Relaxed structures: BaB2PbO6

In BaB2PbO6, one O atom in 24 was replaced by H, S or Se. All runs used one cell of 40 atoms, in which the atoms and the lattice relaxed.

H substituting for O in BaB2PbO6 (R-3), 1 in 24, spin-polarized, relaxed in HSE06:
40
Lattice="-0.0126 -5.9133 -6.0461 -5.1688 3.0143 -6.1127 5.0246 2.9456 -6.0247" pbc="T T T"
Pb 2.308 -1.42 -15.141
Pb -2.569 -1.376 -14.979
O 0.636 -0.958 -13.861
B -0.119 0.192 -13.862
O -1.481 0.087 -13.764
O 0.474 1.43 -13.823
Ba 0.087 -2.885 -12.084
Ba 2.473 1.46 -12.013
O -1.121 3.766 -10.631
O 2.236 -2.76 -10.49
O -3.255 -2.703 -10.363
O 3.929 -1.127 -10.355
O -3.38 -0.323 -10.397
O -0.546 1.497 -10.41
B -0.165 2.824 -10.374
B -2.63 -1.475 -10.302
B 2.583 -1.455 -10.297
O -1.259 -1.407 -10.298
O 1.645 -0.449 -10.295
O 1.177 3.135 -10.3
Pb -5.061 0.102 -9.129
Pb -0.086 -0.091 -9.05
O -3.899 1.476 -7.983
B -2.52 1.51 -7.88
B 2.454 1.48 -7.868
O 0.649 -4.135 -7.761
O -1.511 -3.154 -7.831
B -0.136 -3.024 -7.849
O 0.423 -1.765 -7.784
O -1.796 0.34 -7.814
O 3.438 0.519 -7.8
O 2.797 2.812 -7.819
O 1.14 1.1 -7.702
O -1.906 2.717 -7.724
Ba 2.457 -1.318 -5.989
Ba 4.865 2.84 -6.008
H 1.037 0.523 -4.53
O -0.316 -1.214 -4.395
B -0.126 0.111 -4.377
O -1.049 1.086 -4.414

H substituting for O in BaB2PbO6 (R-3), 1 in 24, spin-polarized, relaxed in PBEsol:
40
Lattice="-0.015 -5.9258 -5.9807 -5.1762 3.023 -6.0508 5.0233 2.952 -5.9575" pbc="T T T"
Pb 2.255 -1.425 -14.985
Pb -2.55 -1.362 -14.798
O 0.538 -0.977 -13.715
B -0.137 0.232 -13.699
O 0.547 1.43 -13.651
O -1.51 0.217 -13.621
Ba 0.134 -2.902 -11.943
O -1.127 3.766 -10.546
O 2.289 -2.755 -10.404
O -3.335 -2.7 -10.284
O 3.954 -1.074 -10.309
O -3.338 -0.307 -10.312
O -0.628 1.472 -10.315
B -0.201 2.79 -10.268
B -2.645 -1.499 -10.21
O -1.266 -1.504 -10.184
B 2.611 -1.437 -10.205
O 1.656 -0.437 -10.191
O 1.156 3.044 -10.164
Pb -5.031 0.117 -9.019
Pb -0.107 -0.122 -8.949
O -3.888 1.555 -7.882
O 0.58 -4.218 -7.754
B -0.168 -3.072 -7.777
B -2.503 1.525 -7.782
B 2.435 1.465 -7.759
O -1.553 -3.164 -7.719
O 0.428 -1.825 -7.68
O -1.836 0.315 -7.708
O 3.431 0.506 -7.699
O 2.766 2.805 -7.704
O 1.126 1.059 -7.552
O -1.828 2.707 -7.644
Ba -2.486 -1.486 -5.882
Ba 2.397 -1.265 -5.897
Ba 4.814 2.844 -5.949
H 1.056 0.646 -4.463
O -0.22 -1.171 -4.377
O -1.083 1.096 -4.421
B -0.105 0.169 -4.338

H substituting for O in BaB2PbO6 (R-3), 1 in 24, spin-polarized, relaxed in r2SCAN:
40
Lattice="-0.0102 -5.9265 -6.005 -5.1918 3.0335 -6.0812 5.0368 2.9558 -5.9894" pbc="T T T"
Pb 2.277 -1.414 -15.051
Pb -2.553 -1.368 -14.865
O 0.58 -0.94 -13.775
B -0.131 0.242 -13.77
O -1.5 0.188 -13.694
O 0.511 1.458 -13.727
Ba 0.141 -2.877 -11.984
Ba 2.524 1.46 -11.896
O -1.135 3.757 -10.586
O 2.332 -2.77 -10.436
O 3.942 -1.042 -10.35
O -3.373 -0.311 -10.357
O -0.584 1.477 -10.361
O -3.321 -2.696 -10.309
B 2.614 -1.446 -10.252
O 1.625 -0.485 -10.253
B -0.19 2.803 -10.315
B -2.656 -1.485 -10.248
O -1.282 -1.462 -10.222
O 1.156 3.093 -10.213
Pb -5.054 0.134 -9.07
Pb -0.104 -0.111 -8.988
O -3.888 1.539 -7.933
O 0.605 -4.192 -7.778
O -1.536 -3.171 -7.763
B -0.156 -3.061 -7.812
O -1.827 0.326 -7.754
O 3.451 0.539 -7.754
B -2.508 1.524 -7.819
B 2.445 1.483 -7.807
O 0.421 -1.809 -7.728
O -1.849 2.71 -7.669
O 2.757 2.823 -7.747
O 1.141 1.067 -7.617
Ba 4.846 2.845 -5.974
Ba 2.422 -1.273 -5.928
H 1.024 0.644 -4.516
O -0.223 -1.169 -4.384
B -0.116 0.169 -4.367
O -1.1 1.085 -4.432

S substituting for O in BaB2PbO6 (R-3), 1 in 24, relaxed in HSE06:
40
Lattice="0.0891 -6.0289 -6.2233 -5.0316 2.8187 -5.9571 5.2703 2.8534 -6.1416" pbc="T T T"
B 0.386 -0.348 -13.977
O -0.873 -0.883 -13.866
O 0.566 1.007 -13.902
O 1.456 -1.192 -13.801
Ba -2.093 0.831 -12.391
Ba 0.266 -3.101 -12.261
Ba 2.788 1.06 -12.343
O 4.026 -1.294 -10.604
O -1.169 -1.354 -10.51
O 1.743 -0.591 -10.534
O -0.306 1.57 -10.453
O 2.273 -2.884 -10.368
B 2.685 -1.59 -10.423
O -3.411 -0.561 -10.385
O 1.657 2.95 -10.419
O -3.006 -2.889 -10.262
B -2.512 -1.609 -10.305
B 0.291 2.805 -10.298
O -0.455 3.95 -10.166
Pb 5.229 -0.122 -9.256
Pb 0.104 -0.141 -9.184
Pb 2.762 4.241 -9.08
Pb -2.285 4.175 -9.007
B 0.267 -3.132 -7.98
O -1.68 0.117 -7.963
O 3.463 0.18 -8.035
O 1.286 1.198 -7.999
B 2.657 1.296 -8.007
O 1.255 -4.098 -7.854
O -1.053 -3.492 -7.872
O 0.648 -1.809 -7.944
B -2.482 1.229 -7.889
O -3.861 1.099 -7.823
O 3.22 2.547 -7.822
O -1.928 2.472 -7.704
Ba 0.079 -5.922 -6.205
S 1.579 0.167 -4.868
O -0.72 -1.26 -4.265
B -0.188 -0.037 -4.332
O -0.837 1.135 -4.228

S substituting for O in BaB2PbO6 (R-3), 1 in 24, relaxed in PBEsol:
40
Lattice="0.0923 -6.0253 -6.1679 -5.0353 2.8207 -5.905 5.2891 2.8606 -6.098" pbc="T T T"
B 0.431 -0.338 -13.829
O -0.813 -0.92 -13.717
O 0.571 1.03 -13.738
O 1.532 -1.151 -13.625
Ba -2.067 0.809 -12.313
Ba 2.836 1.029 -12.265
Ba 0.296 -3.066 -12.163
O 4.029 -1.308 -10.549
O 1.747 -0.564 -10.475
O -1.175 -1.393 -10.447
O -0.352 1.598 -10.383
O 1.686 2.896 -10.37
O 2.234 -2.867 -10.253
B 2.679 -1.579 -10.34
O -3.404 -0.529 -10.334
B -2.528 -1.604 -10.225
B 0.309 2.808 -10.236
O -3.074 -2.867 -10.145
O -0.389 3.991 -10.096
Pb 5.238 -0.104 -9.186
Pb 0.09 -0.135 -9.107
Pb 2.786 4.235 -9.023
Pb -2.256 4.161 -8.947
O 3.412 0.149 -7.987
B 0.305 -3.133 -7.889
O -1.748 0.075 -7.909
O 1.263 1.254 -7.927
B 2.645 1.297 -7.939
O -1.017 -3.504 -7.772
O 0.683 -1.801 -7.843
O -3.885 1.177 -7.757
B -2.496 1.231 -7.822
O 1.307 -4.095 -7.745
O 3.25 2.531 -7.734
O -1.878 2.449 -7.626
Ba 0.077 -5.879 -6.158
S 1.592 0.157 -4.886
B -0.168 -0.017 -4.318
O -0.751 -1.225 -4.235
O -0.786 1.182 -4.202

S substituting for O in BaB2PbO6 (R-3), 1 in 24, relaxed in r2SCAN:
40
Lattice="0.0876 -6.0436 -6.2048 -5.0444 2.8267 -5.9418 5.2897 2.867 -6.1283" pbc="T T T"
B 0.409 -0.344 -13.922
O -0.833 -0.922 -13.808
O 0.548 1.02 -13.847
O 1.506 -1.156 -13.73
Ba -2.086 0.822 -12.385
Ba 2.819 1.054 -12.327
Ba 0.288 -3.087 -12.229
O 4.028 -1.287 -10.601
O -1.184 -1.379 -10.493
O 1.737 -0.593 -10.53
B 2.687 -1.587 -10.401
O -3.42 -0.551 -10.381
O -0.321 1.592 -10.444
O 1.679 2.934 -10.421
O 2.273 -2.882 -10.315
B -2.531 -1.612 -10.281
B 0.307 2.813 -10.287
O -3.051 -2.882 -10.21
O -0.412 3.976 -10.132
Pb 0.092 -0.139 -9.166
Pb 5.24 -0.11 -9.237
Pb 2.778 4.251 -9.065
Pb -2.268 4.177 -8.986
O -1.724 0.103 -7.961
O 3.434 0.174 -8.031
O 1.271 1.232 -7.986
B 2.647 1.304 -7.989
B 0.284 -3.141 -7.946
O 0.646 -1.809 -7.901
B -2.501 1.233 -7.864
O 1.289 -4.094 -7.812
O -1.031 -3.522 -7.836
O -3.885 1.133 -7.796
O 3.225 2.547 -7.785
O -1.922 2.465 -7.665
Ba 0.078 -5.918 -6.193
S 1.588 0.152 -4.872
B -0.182 -0.024 -4.327
O -0.742 -1.236 -4.243
O -0.812 1.163 -4.221

Se substituting for O in BaB2PbO6 (R-3), 1 in 24, relaxed in HSE06:
40
Lattice="0.1177 -6.0666 -6.2654 -5.028 2.813 -5.9511 5.2932 2.8302 -6.1666" pbc="T T T"
B 0.45 -0.415 -14.022
O 0.585 0.943 -13.953
O -0.789 -0.994 -13.897
O 1.542 -1.229 -13.835
Ba -2.022 0.727 -12.463
Ba 2.842 0.982 -12.415
Ba 0.294 -3.104 -12.287
O 4.046 -1.305 -10.672
O 1.75 -0.633 -10.593
B 2.708 -1.616 -10.46
O -1.159 -1.378 -10.541
O -0.282 1.551 -10.484
O 2.314 -2.908 -10.354
O -3.403 -0.592 -10.411
O 1.695 2.917 -10.448
O -2.99 -2.918 -10.272
B -2.501 -1.637 -10.325
B 0.327 2.781 -10.316
O -0.399 3.933 -10.151
Pb 5.257 -0.164 -9.308
Pb 0.128 -0.166 -9.216
Pb 2.779 4.209 -9.096
Pb -2.254 4.143 -8.995
O 3.485 0.136 -8.088
O 1.314 1.177 -8.052
B 2.686 1.26 -8.051
B 0.314 -3.17 -8.004
O 0.665 -1.837 -7.966
O -1.668 0.084 -7.998
O 1.323 -4.115 -7.863
O -1 -3.558 -7.905
O -3.851 1.072 -7.85
B -2.468 1.196 -7.897
O 3.256 2.506 -7.853
O -1.92 2.435 -7.672
Ba 0.106 -5.95 -6.242
Se 1.632 0.18 -5.012
B -0.241 -0.047 -4.36
O -0.751 -1.27 -4.276
O -0.848 1.137 -4.228

Se substituting for O in BaB2PbO6 (R-3), 1 in 24, relaxed in PBEsol:
40
Lattice="0.1173 -6.0616 -6.2046 -5.0356 2.819 -5.9019 5.3047 2.8392 -6.1172" pbc="T T T"
B 0.483 -0.395 -13.873
O -0.748 -1.006 -13.756
O 0.59 0.974 -13.78
O 1.596 -1.188 -13.658
Ba -2.008 0.714 -12.374
Ba 2.881 0.963 -12.325
Ba 0.321 -3.07 -12.183
O 4.046 -1.324 -10.604
O -1.168 -1.417 -10.473
O 1.752 -0.603 -10.526
B 2.698 -1.605 -10.369
O -3.396 -0.553 -10.356
O -0.338 1.579 -10.408
O 1.711 2.864 -10.396
B 0.333 2.785 -10.253
O -3.066 -2.891 -10.154
O 2.265 -2.89 -10.236
B -2.521 -1.629 -10.243
O -0.35 3.974 -10.089
Pb 5.262 -0.145 -9.225
Pb 0.11 -0.16 -9.134
Pb 2.791 4.207 -9.036
Pb -2.236 4.133 -8.937
O 3.429 0.11 -8.027
O 1.285 1.234 -7.969
B 2.668 1.264 -7.973
B 0.342 -3.168 -7.907
O 0.694 -1.827 -7.852
O -1.739 0.051 -7.937
O 1.36 -4.113 -7.752
O -0.976 -3.561 -7.805
O -3.876 1.16 -7.783
B -2.484 1.206 -7.826
O 3.276 2.495 -7.758
O -1.873 2.421 -7.593
Ba 0.1 -5.909 -6.19
Se 1.637 0.18 -5.034
B -0.228 -0.029 -4.345
O -0.783 -1.239 -4.239
O -0.806 1.18 -4.211

Se substituting for O in BaB2PbO6 (R-3), 1 in 24, relaxed in r2SCAN:
40
Lattice="0.1131 -6.0808 -6.2457 -5.0424 2.8223 -5.939 5.3089 2.8457 -6.1517" pbc="T T T"
B 0.463 -0.407 -13.969
O 0.566 0.958 -13.898
O 1.576 -1.195 -13.768
O -0.763 -1.018 -13.845
Ba -2.021 0.725 -12.455
Ba 2.863 0.99 -12.394
Ba 0.317 -3.098 -12.257
O 4.048 -1.304 -10.665
O 1.747 -0.632 -10.585
O -1.173 -1.404 -10.525
O -0.298 1.572 -10.478
O 1.711 2.906 -10.456
B 2.71 -1.614 -10.436
O -3.41 -0.577 -10.407
O 2.31 -2.904 -10.304
B -2.521 -1.637 -10.303
B 0.339 2.789 -10.307
O -3.039 -2.907 -10.224
O -0.364 3.957 -10.118
Pb 5.266 -0.152 -9.285
Pb 0.115 -0.164 -9.199
Pb 2.787 4.225 -9.081
Pb -2.243 4.148 -8.976
O 3.454 0.134 -8.079
B 0.322 -3.177 -7.971
O -1.711 0.077 -7.993
O 1.296 1.215 -8.039
B 2.674 1.271 -8.032
O -0.99 -3.576 -7.874
O 0.663 -1.837 -7.921
B -2.488 1.205 -7.871
O 1.341 -4.116 -7.827
O -3.876 1.108 -7.822
O 3.257 2.511 -7.816
O -1.918 2.434 -7.633
Ba 0.105 -5.954 -6.23
Se 1.637 0.162 -5.01
B -0.243 -0.036 -4.351
O -0.778 -1.249 -4.249
O -0.831 1.163 -4.226
